Relaxed structures: Na(110) on WC-ended W2C(110) (ζ-Fe2N structure)

The metal film is strained to fit the substrate, and the learned potential PET-MAD placed it. DFT then relaxed the substrate's upper half and the film's two nearest planes, with the rest of the film rigid.

The strained film alone (24 Na atoms), relaxed in r2SCAN+rVV10:
24
Lattice="-7.6788 0 0 0 -10.3903 0 0 0 32.0077" pbc="T T F"
Na -7.013 -8.351 17.558
Na -3.144 -8.305 17.614
Na -7.476 -4.675 17.729
Na -5.155 -1.224 17.73
Na -1.353 -1.238 17.749
Na -3.623 -4.593 17.759
Na -5.118 -6.682 20.447
Na -1.27 -6.674 20.48
Na -6.12 -3.138 20.632
Na -7.408 -10.096 20.658
Na -3.565 -10.115 20.658
Na -2.261 -3.156 20.675
Na -6.085 -8.42 23.45
Na -2.246 -8.42 23.45
Na -7.365 -4.956 23.45
Na -3.526 -4.956 23.45
Na -4.805 -1.493 23.45
Na -0.966 -1.493 23.45
Na -7.365 -10.151 26.427
Na -3.526 -10.151 26.427
Na -4.805 -6.688 26.427
Na -0.966 -6.688 26.427
Na -6.085 -3.225 26.427
Na -2.246 -3.225 26.427

The substrate's slab alone (24 C and 48 W atoms), relaxed in r2SCAN+rVV10:
72
Lattice="-7.6788 0 0 0 -10.3903 0 0 0 32.0077" pbc="T T F"
C -6.541 -9.176 5.5
C -2.702 -9.008 5.501
C -6.541 -3.981 5.5
C -2.702 -3.813 5.501
W -0.802 -9.812 5.801
W -4.642 -8.372 5.8
W -0.802 -4.616 5.801
W -4.642 -3.177 5.8
C -4.028 -6.501 6.342
C -0.188 -6.489 6.342
C -4.028 -1.305 6.342
C -0.188 -1.293 6.342
W -2.106 -7.329 6.638
W -5.946 -5.66 6.638
W -2.106 -2.133 6.638
W -5.946 -0.465 6.638
W -3.293 -10.022 7.411
W -7.132 -8.162 7.411
W -3.293 -4.827 7.411
W -7.132 -2.967 7.411
W -4.407 -7.373 8.35
W -0.568 -5.616 8.35
W -4.407 -2.178 8.35
W -0.568 -0.42 8.35
W -5.637 -9.985 9.237
W -1.797 -8.198 9.237
W -5.637 -4.79 9.237
W -1.797 -3.003 9.237
C -7.544 -9.065 9.292
C -3.704 -9.118 9.292
C -7.544 -3.87 9.292
C -3.704 -3.923 9.292
W -6.804 -7.371 10.249
C -4.875 -6.494 10.202
C -1.036 -6.494 10.202
W -2.965 -5.617 10.249
W -6.804 -2.176 10.249
C -4.875 -1.299 10.202
C -1.036 -1.299 10.202
W -2.965 -0.421 10.249
W -0.285 -9.983 11.167
W -4.125 -8.2 11.167
W -0.285 -4.788 11.167
W -4.125 -3.005 11.167
W -1.593 -7.363 12.063
W -5.432 -5.625 12.064
W -1.593 -2.168 12.063
W -5.432 -0.43 12.064
W -2.727 -10.066 13.006
C -4.649 -9.077 12.963
C -0.81 -9.106 12.963
W -6.567 -8.118 13.006
W -2.727 -4.87 13.006
C -4.649 -3.882 12.963
C -0.81 -3.911 12.963
W -6.567 -2.923 13.006
W -3.82 -7.367 13.974
W -7.659 -5.622 13.974
W -3.82 -2.171 13.974
W -7.659 -0.426 13.974
W -5.242 -9.915 14.722
W -1.403 -8.268 14.722
W -5.242 -4.72 14.722
W -1.403 -3.073 14.722
W -6.26 -7.319 15.49
W -2.422 -5.67 15.49
W -6.26 -2.124 15.49
W -2.422 -0.474 15.49
C -0.638 -6.658 15.748
C -4.477 -6.33 15.75
C -0.638 -1.463 15.748
C -4.477 -1.135 15.75

The strained film alone (24 Na atoms), relaxed in r2SCAN+rVV10:
24
Lattice="-7.6788 0 0 0 -10.3903 0 0 0 32.0077" pbc="T T F"
Na -6.713 -8.831 17.866
Na -2.873 -8.831 17.866
Na -4.153 -5.367 17.866
Na -0.314 -5.367 17.866
Na -5.433 -1.904 17.866
Na -1.593 -1.904 17.866
Na -5.434 -7.099 20.783
Na -1.595 -7.099 20.783
Na -6.714 -3.636 20.783
Na -2.875 -3.636 20.783
Na -4.155 -0.173 20.783
Na -0.315 -0.173 20.783
Na -6.714 -8.83 23.761
Na -2.874 -8.83 23.761
Na -4.154 -5.367 23.761
Na -0.315 -5.367 23.761
Na -5.434 -1.903 23.761
Na -1.594 -1.903 23.761
Na -5.434 -7.099 26.737
Na -1.594 -7.099 26.737
Na -6.714 -3.635 26.737
Na -2.874 -3.635 26.737
Na -4.154 -0.172 26.737
Na -0.315 -0.172 26.737
